Relaxed structures: amorphous Sn50Hf28Ga22 oxide

A learned potential made each cell by melting and quenching, and DFT then relaxed it at 0 K.

A cell of the glass, with its volume free (Ga8Hf10O66Sn17), relaxed in r2SCAN+rVV10:
101
Lattice="10.6877 0 0 0 10.6877 0 0 0 10.6877" pbc="T T T"
Sn 8.361 0.32 0.093
O 5.85 8.598 0.057
O 1.359 8.969 0.339
O 0.63 4.226 0.517
O 8.509 9.033 0.591
O 3.078 3.76 0.788
Ga 9.773 5.479 0.799
O 9.992 2.008 1.03
O 2.267 6.387 0.996
O 8.048 6.478 1.009
O 1.996 0.875 1.355
O 10.353 7.349 1.533
O 4.732 1.68 1.683
O 5.189 6.251 1.748
Ga 5.204 8.06 1.707
O 3.668 9.092 1.793
Hf 1.171 2.687 1.891
O 7.831 0.758 1.958
Sn 1.722 7.973 2.141
Sn 3.522 5.361 2.202
O 7.088 3.46 2.369
O 9.743 4.479 2.441
Sn 8.816 2.578 2.595
Sn 8.465 7.532 2.65
Hf 3.499 0.223 2.687
O 6.686 8.609 2.801
O 1.475 9.611 3.264
O 2.516 1.844 3.396
O 1.604 4.396 3.398
O 10.597 2.143 3.471
Hf 5.715 2.754 3.49
O 4.194 4.058 3.529
O 3.094 7.001 3.484
O 9.106 9.189 3.654
Sn 7.415 10.373 3.667
O 5.586 0.709 3.8
O 0.498 7.189 3.803
Sn 10.489 5.296 4.17
O 8.619 6.197 4.174
O 8.224 1.472 4.412
O 3.886 9.738 4.483
Sn 2.724 3.235 4.747
Sn 0.196 8.959 4.711
Ga 3.334 8.058 4.977
O 6.2 3.672 5.21
O 9.296 3.904 5.183
Sn 10.001 1.99 5.433
O 6.717 9.749 5.484
O 10.581 0.01 5.623
O 4.127 2.003 5.617
Sn 4.967 0.126 5.801
O 1.212 2.612 5.875
Hf 7.576 5.043 5.888
O 0.582 5.735 6.026
O 6.981 6.934 6.001
O 1.799 8.535 5.994
O 3.245 4.212 6.435
O 3.864 6.943 6.395
O 9.682 8.306 6.425
Ga 2.372 5.804 6.623
Sn 7.641 8.544 6.864
O 5.837 1.217 7.239
Hf 5.11 3.156 7.178
O 4.036 9.963 7.335
O 7.414 3.134 7.413
O 5.906 5.05 7.387
O 10.223 1.669 7.475
O 8.718 5.418 7.6
Hf 10.285 10.268 7.625
O 8.288 10.405 7.573
Hf 10.333 6.65 7.752
Ga 2.415 8.942 7.755
Hf 1.599 2.395 7.879
O 6.088 8.389 8.116
O 1.649 0.111 8.158
Ga 7.449 1.337 8.15
O 1.681 6.445 8.166
Sn 4.906 6.656 8.262
O 0.544 8.575 8.419
O 3.517 2.548 8.529
O 0.758 4.045 8.596
O 8.717 7.882 8.877
Hf 7.365 4.429 9.02
O 3.594 8.206 9.064
O 3.745 5.308 9.157
Sn 5.018 9.743 9.234
O 5.83 3.124 9.47
O 6.452 6.145 9.549
O 8.57 1.918 9.565
O 6.619 0.288 9.654
O 10.165 10.43 9.841
O 1.121 1.979 9.868
Hf 1.896 5.319 9.889
O 10.628 6.385 9.872
Ga 10.175 2.987 10.012
O 3.742 0.363 10.129
Sn 1.66 0.1 10.25
O 8.87 4.332 10.301
Ga 7.365 7.593 10.275
Sn 10.242 8.36 10.344
Sn 4.295 2.379 10.502

A cell of the glass, with its volume free (Ga8Hf10O68Sn18), relaxed in r2SCAN+rVV10:
104
Lattice="10.8401 0 0 0 10.8401 0 0 0 10.8401" pbc="T T T"
O 7.01 7.124 0.174
Hf 1.94 3.761 0.285
Hf 0.073 6.99 0.414
Ga 5.329 6.052 0.568
Sn 0.66 9.982 0.615
Sn 9.49 2.407 0.92
O 7.653 1.423 1.226
O 3.549 4.545 1.165
Sn 2.983 7.691 1.24
Sn 8.108 5.973 1.347
O 2.755 9.889 1.295
O 10.666 0.807 1.415
O 8.086 3.883 1.387
O 7.565 9.446 1.518
O 4.929 0.197 1.65
O 2.335 2.169 1.749
O 5.44 2.846 1.785
O 0.215 3.574 1.846
O 1.592 6.296 1.763
O 4.853 7.496 1.892
O 9.92 6.186 2.059
O 0.164 8.678 2.088
O 6.287 5.501 2.247
Sn 6.801 0.112 2.469
Sn 3.692 3.28 2.845
Sn 0.771 1.753 3.095
Sn 6.7 3.629 3.114
O 7.838 7.329 3.109
Hf 0.499 5.268 3.213
Sn 3.635 10.377 3.163
O 2.894 8.362 3.308
O 9.665 2.012 3.478
Sn 5.905 7.587 3.55
O 1.559 10.726 3.634
O 2.133 4.181 3.808
O 5.561 9.691 3.753
O 8.309 10.481 3.798
O 3.76 1.487 3.932
O 6.766 1.702 3.911
Sn 0.988 8.747 3.924
Ga 8.597 8.684 4.116
O 5.011 4.034 4.257
O 8.08 4.253 4.255
O 0.584 6.808 4.496
Sn 8.488 1.318 4.914
O 10.607 4.365 4.92
O 10.134 9.015 5.038
O 1.188 2.086 5.066
O 4.829 6.9 5.101
O 7.04 8.523 5.249
O 3.69 10.118 5.311
Sn 2.829 1.056 5.747
Ga 4.817 5.021 5.837
O 8.88 6.632 5.826
Ga 3.142 7.291 5.905
O 1.696 8.488 5.912
Hf 1.456 4.056 6.029
Hf 8.885 4.604 5.96
O 2.935 5.449 6.003
Hf 5.694 10.226 5.97
O 6.717 5.351 6.379
O 7.471 0.298 6.457
O 8.735 2.494 6.521
Hf 10.603 7.544 6.536
O 2.986 2.832 6.683
O 4.721 0.956 6.937
Sn 7.219 7.451 6.927
O 0.209 5.657 7.233
O 1.784 0.333 7.323
O 5.74 8.927 7.393
O 0.418 3.223 7.674
O 4.748 4.392 7.697
O 3.281 7.68 7.684
O 8.91 8.21 7.688
Ga 2.134 9.282 7.784
O 8.585 4.666 8.08
O 0.397 8.738 8.108
Hf 8.109 1.241 8.239
Sn 4.337 2.485 8.206
Sn 6.583 4.809 8.436
O 10.024 0.548 8.482
O 6.48 2.646 8.518
O 6.221 6.794 8.547
Sn 0.944 1.57 8.739
Ga 4.639 8.124 8.919
Ga 9.614 9.496 8.85
O 3.473 9.782 8.942
Sn 10.416 4.66 8.986
O 7.837 10.266 9.298
O 2.617 2.791 9.424
O 8.388 2.377 9.969
O 4.858 1.587 10.057
O 1.672 0.343 10.183
O 0.053 2.902 10.208
O 1.075 5.378 10.193
O 5.357 9.317 10.314
O 6.083 4.57 10.39
O 9.418 5.87 10.374
O 4.011 6.919 10.415
O 9.958 8.874 10.581
Hf 3.905 10.732 10.618
O 1.603 8.219 10.694
Ga 7.138 9.047 10.676
Hf 6.477 2.609 10.829

A cell of the glass, with its volume free (Ga8Hf10O68Sn18), relaxed in r2SCAN+rVV10:
104
Lattice="10.9378 0 0 0 10.9378 0 0 0 10.9378" pbc="T T T"
Sn 0.918 6.565 0
O 3.889 10.572 0.083
O 7.638 9.056 0.259
O 3.82 4.844 0.406
O 4.186 7.684 0.521
O 1.277 8.588 0.523
O 1.596 0.425 0.771
O 9.639 4.341 0.847
Ga 0.239 10.195 0.843
Hf 7.376 0.247 0.983
O 7.792 6.251 1.081
O 3.334 2.083 1.224
Sn 4.802 3.424 1.278
Ga 7.898 3.95 1.628
O 9.626 10.825 1.578
O 1 3.044 1.707
Ga 3.566 0.203 1.784
Ga 7.783 7.92 1.775
O 5.54 0.161 2.037
O 7.691 1.996 2.016
O 0.693 6.155 1.961
Ga 4.49 7.629 2.344
O 6.186 4.322 2.419
Sn 10.716 4.333 2.646
O 9.451 8.155 2.576
O 3.711 9.361 2.716
O 6.224 8.185 2.763
Ga 2.25 2.487 3.031
O 7.694 10.256 2.968
O 3.632 3.679 3.128
O 0.659 9.551 3.204
O 2.505 0.698 3.283
O 8.881 3.814 3.318
O 4.189 6.177 3.414
Sn 0.231 7.51 3.521
Sn 9.619 10.075 3.483
Hf 5.795 10.022 3.731
O 5.785 2.21 3.944
Sn 7.852 2.022 4.046
O 0.904 3.146 4.262
Hf 5.199 4.129 4.258
O 10.832 5.638 4.269
O 2.02 7.734 4.429
Hf 2.584 9.873 4.431
O 9.645 0.998 4.454
O 4.346 0.025 4.913
O 4.608 8.56 4.975
O 9.96 8.47 5.092
O 6.985 0.313 5.157
Sn 3.616 6.73 5.262
O 1.253 0.111 5.575
O 7.196 3.196 5.653
O 5.431 5.566 5.653
Hf 0.182 1.772 5.76
O 4.235 2.973 5.863
Sn 0.764 4.696 5.88
Sn 5.497 1.421 5.952
O 2.697 5.11 6.028
O 10.005 3.475 6.083
O 8.069 6.038 6.373
O 2.585 9.222 6.48
Sn 9.552 7.368 6.738
O 1.5 3.005 6.921
Sn 8.416 4.076 7.043
Sn 4.538 9.124 6.97
O 0.012 6.041 7.07
O 4.166 7.164 7.193
O 6.45 8.41 7.263
O 4.896 0.094 7.407
Hf 6.109 6.333 7.36
O 10.652 0.692 7.479
Sn 1.101 10.125 7.459
Hf 3.417 3.498 7.609
O 10.78 8.626 7.83
O 8.274 2.238 8.057
O 5.311 2.325 8.114
O 6.93 4.661 8.3
O 4.368 5.02 8.445
O 8.401 7.484 8.595
O 8.435 10.047 8.633
O 9.312 4.697 8.934
O 2.351 10.439 8.96
Sn 9.445 0.83 9.093
O 4.624 9.144 9.071
O 2.985 2.245 9.277
Hf 6.765 9.059 9.272
Hf 4.477 0.643 9.358
Sn 6.851 2.77 9.429
Ga 9.713 8.719 9.404
O 6.16 6.86 9.563
O 2.443 7.09 9.636
O 10.893 2.172 9.871
Sn 4.266 6.196 10.045
O 10.569 10.257 9.996
O 6.314 10.91 9.97
Ga 10.405 3.915 10.126
Hf 8.09 5.945 10.084
O 1.144 4.653 10.292
Sn 2.937 8.998 10.329
O 10.018 7.113 10.415
O 8.24 1.543 10.526
O 5.462 2.149 10.773
O 7.143 4.193 10.804
Sn 1.722 2.221 10.87

A cell of the glass, with its volume free (Ga8Hf10O68Sn18), relaxed in r2SCAN+rVV10:
104
Lattice="10.747 0 0 0 10.747 0 0 0 10.747" pbc="T T T"
O 0.867 0.374 0.133
Hf 7.261 3.516 0.299
O 7.813 1.469 0.355
Sn 6.219 6.671 0.546
Sn 9.972 1.685 0.584
Hf 9.846 5.679 0.618
O 9.289 3.595 0.691
O 4.489 7.722 0.72
O 9.399 10.284 0.794
O 5.512 2.917 0.883
Sn 2.55 1.274 1.033
O 1.106 2.745 1.047
O 3.651 4.824 0.99
O 5.607 10.491 1.03
O 7.816 5.526 1.116
Ga 7.575 10.175 1.149
Sn 0.299 9.269 1.196
O 1.067 5.422 1.519
Sn 2.93 6.644 1.571
O 10.014 7.551 1.573
O 6.975 8.328 1.76
O 2.044 8.436 1.801
Hf 4.762 3.879 2.408
O 3.916 1.911 2.549
O 5.744 5.823 2.46
O 1.926 0.112 2.615
Ga 5.352 0.691 2.587
O 9.81 1.538 2.602
O 7.213 0.414 2.727
O 7.129 3.459 2.719
O 9.649 5.301 2.927
Ga 7.743 5.199 3.038
O 10.484 9.526 3.191
Ga 2.891 9.214 3.32
O 2.803 5.094 3.387
O 3.848 7.455 3.383
Hf 0.739 4.72 3.6
Sn 9.696 7.629 3.562
Sn 6.072 8.012 3.576
O 4.649 9.964 3.608
Sn 8.1 1.877 3.682
Sn 0.386 0.654 3.907
O 7.832 6.895 3.889
O 0.985 2.748 3.96
O 0.713 6.82 4.142
O 5.095 4.214 4.463
O 6.076 1.469 4.655
O 8.93 3.264 4.798
O 6.94 9.499 4.817
Hf 3.904 5.876 4.902
O 1.995 9.234 4.92
O 9.328 0.581 5.022
O 5.49 7.106 5.279
Ga 5.391 10.509 5.377
O 9.757 8.317 5.527
O 1.479 0.904 5.602
O 0.71 4.729 5.718
Ga 1.4 2.828 5.806
Sn 5.086 2.775 5.887
Sn 1.025 7.714 5.92
O 3.151 3.709 5.976
Sn 8.492 9.838 6.153
O 4.214 1.011 6.424
O 2.819 6.738 6.35
O 4.343 9.318 6.353
Ga 2.653 10.365 6.409
O 6.837 3.559 6.489
Sn 8.798 2.749 6.687
O 7.917 0.958 7.126
O 0.059 2.72 7.202
Hf 5.355 7.764 7.28
O 4.965 5.666 7.375
O 1.461 9.128 7.406
O 6.956 9.147 7.37
O 7.302 6.724 7.5
O 8.936 4.567 7.581
Ga 3.588 4.519 7.654
O 0.521 6.773 7.716
Sn 0.167 4.778 7.768
O 4.697 3.069 8.008
Sn 6.888 4.843 8.048
O 9.513 9.516 7.97
O 2.117 0.648 8.114
O 2.06 4.354 8.505
O 3.875 8.37 8.722
Hf 3.855 1.385 8.79
Sn 8.124 8.142 8.804
Hf 0.414 10.528 8.845
Sn 2.002 7.678 8.853
O 5.568 0.389 8.965
O 7.4 2.97 9.045
Sn 7.591 0.906 9.137
O 9.728 1.186 9.286
O 6.184 7.741 9.535
O 0.098 4.775 9.819
O 9.054 6.854 9.915
O 0.75 8.825 9.943
O 6.266 5.068 9.966
O 7.424 9.774 9.974
O 3.098 2.561 10.234
Hf 5.048 9.455 10.214
O 2.343 6.389 10.276
O 3.433 10.718 10.439
Hf 1.949 4.27 10.609

A cell of the glass, with its volume free (Ga8Hf10O68Sn18), relaxed in r2SCAN+rVV10:
104
Lattice="10.8606 0 0 0 10.8606 0 0 0 10.8606" pbc="T T T"
O 1.866 0.865 0.125
O 4.006 2.588 0.128
O 4.661 10.852 0.139
Sn 8.565 3.711 0.52
Sn 0.708 2.415 0.741
O 4.941 7.706 0.7
Hf 6.582 6.319 0.782
O 2.74 8.832 0.823
O 7.719 10.286 0.824
O 5.067 4.906 1.042
O 2.33 5.759 1.04
Sn 1.208 10.042 1.236
O 6.427 1.513 1.413
O 10.38 3.894 1.535
O 10.215 9.067 1.541
O 10.693 0.819 1.672
Ga 4.607 1.71 1.675
O 7.793 7.557 1.894
O 1.943 3.246 2.125
O 7.598 4.617 2.051
Hf 3.462 7.311 2.184
Sn 0.877 5.302 2.389
Sn 7.202 0.117 2.681
O 3.479 0.654 2.72
O 1.428 7.277 2.737
O 5.629 9.674 2.718
O 9.872 6.058 2.787
O 5.546 6.606 2.788
Ga 9.518 7.906 2.774
O 4.499 2.955 3.116
Ga 5.132 4.696 3.052
O 1.089 10.128 3.337
O 8.545 1.355 3.461
O 3.48 5.584 3.475
Sn 6.601 8.092 3.534
Sn 10.363 0.497 3.743
O 8.225 9.459 3.699
Sn 2.658 2.248 3.806
O 3.335 8.63 3.832
Hf 8.413 5.211 3.981
Ga 1.393 8.424 4.24
O 6.076 0.863 4.279
O 1.059 4.713 4.275
O 0.627 2.041 4.37
O 6.531 4.333 4.353
Hf 4.458 10.33 4.4
O 10.376 8.257 4.467
O 7.951 7.056 4.635
O 8.928 3.399 4.761
Hf 7.028 2.458 5.051
Ga 2.717 5.366 5.12
O 3.033 0.796 5.179
O 5.799 8.825 5.22
O 2.907 3.503 5.457
Hf 10.775 3.605 5.535
O 1.707 6.98 5.582
O 9.839 10.707 5.57
O 9.789 5.474 5.73
Hf 8.815 8.747 5.725
O 5.512 2.766 6.393
O 3.918 6.039 6.468
O 2.087 9.351 6.516
O 4.715 10.513 6.549
O 7.84 10.172 6.85
Ga 2.956 0.105 6.921
Ga 2.982 7.67 6.927
O 7.813 2.049 6.965
Ga 3.79 3.041 6.98
Sn 0.215 6.436 6.959
O 1.135 4.582 7.097
O 7.371 7.627 7.205
O 10.156 8.233 7.222
O 10.357 2.57 7.274
Sn 6.093 9.247 7.299
Sn 9.288 0.711 7.44
O 2.826 1.718 7.903
O 6.93 4.896 7.888
O 0.278 0.2 7.952
O 4.504 8.051 8.007
Sn 6.471 2.985 8.244
Hf 5.105 5.96 8.172
O 1.599 7.365 8.243
Sn 0.897 9.263 8.314
O 4.483 3.94 8.519
O 10.032 5.526 8.553
Sn 0.159 3.771 8.729
Hf 8.18 6.498 8.737
O 5.461 1.337 8.865
O 2.951 10.078 8.959
O 6.113 9.607 9.317
O 8.586 0.225 9.372
O 3.71 6.111 9.549
O 6.312 6.752 9.626
Sn 3.483 1.112 9.742
O 8.848 7.965 9.784
O 7.319 2.662 10.104
O 1.65 3.598 10.054
O 10.021 2.736 10.173
Sn 4.32 8.948 10.152
O 0.365 9.544 10.218
Sn 6.67 0.561 10.319
O 8.136 5.408 10.525
Hf 3.434 4.582 10.7
Sn 9.267 9.594 10.659

A cell of the glass, with its volume free (Ga8Hf10O68Sn18), relaxed in r2SCAN+rVV10:
104
Lattice="11.0831 0 0 0 11.0831 0 0 0 11.0831" pbc="T T T"
Hf 0.889 4.057 0.349
O 2.485 5.354 0.501
O 7.026 6.387 0.507
Hf 8.743 2.268 0.588
O 6.753 2.647 0.923
O 0 5.886 0.897
O 9.897 8.43 0.942
O 1.875 2.396 1.07
O 1.636 10.712 1.076
Ga 2.769 9.242 1.227
O 7.248 9.896 1.154
O 10.135 3.606 1.347
Ga 5.529 10.49 1.409
O 4.284 3.224 1.692
O 4.371 6.643 1.704
O 1.635 8.037 2.021
O 8.731 1.307 2.296
O 4.216 9.599 2.328
Hf 2.504 6.27 2.489
Hf 7.016 6.324 2.453
O 5.353 0.802 2.59
Sn 8.532 10.494 2.615
Ga 0.903 0.407 2.651
O 1.474 4.462 2.662
Sn 10.774 8.282 2.745
O 10.584 10.353 2.7
O 8.93 6.123 2.751
Sn 5.978 2.732 2.907
Sn 10.425 4.888 2.891
Hf 2.661 2.773 3.011
O 6.647 4.557 2.97
O 0.54 2.059 3.284
O 2.619 0.709 3.41
O 8.893 8.632 3.469
O 0.377 6.51 3.701
Ga 4.222 11.022 3.878
O 6.386 7.562 4.042
O 4.404 3.094 4.136
O 7.237 10.445 4.12
O 3.226 6.737 4.289
O 7.129 2.109 4.448
O 10.213 3.944 4.635
O 0.623 8.878 4.558
O 3.478 9.608 4.916
Sn 4.641 7.935 4.98
O 2.222 2.998 5.07
Sn 7.91 8.529 5.249
Sn 0.384 2.334 5.281
O 4.916 0.844 5.402
O 9.628 1.574 5.484
Sn 8.409 3.26 5.464
O 7.778 5.126 5.598
Ga 1.799 9.889 5.63
Sn 0.495 7.232 5.696
Hf 6.789 0.358 5.844
O 0.727 0.255 5.893
O 9.597 7.376 5.891
O 5.978 9.347 5.953
Hf 3.972 2.745 6.153
O 8.562 10.149 6.348
Ga 10.032 0.106 6.61
O 4.787 7.104 6.777
O 7.496 1.929 6.95
O 1.655 8.508 6.9
O 0.277 5.815 6.995
O 7.424 7.536 7.006
O 5.49 3.767 7.105
O 0.586 2.989 7.197
O 3.129 4.428 7.221
Sn 8.722 5.969 7.173
O 9.099 3.915 7.445
O 3.516 1.408 7.491
Ga 1.416 4.627 7.777
Hf 5.935 8.624 7.924
Hf 4.714 5.495 7.983
O 10.142 0.807 8.248
O 4.053 9.415 8.184
O 6.286 10.752 8.187
Sn 7.117 3.281 8.366
O 6.958 5.321 8.486
Hf 10.329 2.668 8.701
Sn 4.285 0.29 8.887
O 2.967 6.51 8.909
Sn 2.351 8.524 8.877
O 9.126 6.494 9.279
O 5.931 2.062 9.423
O 0.638 4.3 9.447
O 5.423 7.105 9.351
O 2.246 10.662 9.368
O 0.508 8.226 9.476
O 7.403 8.671 9.457
O 8.589 3.142 9.783
Ga 7.29 6.719 9.861
O 4.722 4.664 9.994
Sn 7.285 10.518 10.099
O 3.519 1.672 10.261
O 0.003 2.055 10.531
Sn 10.454 7.194 10.621
O 8.725 0.541 10.661
Sn 1.679 0.961 10.678
O 5.32 10.734 10.658
Sn 3.994 6.45 10.795
O 3.257 8.394 10.774
Sn 4.966 2.926 10.946
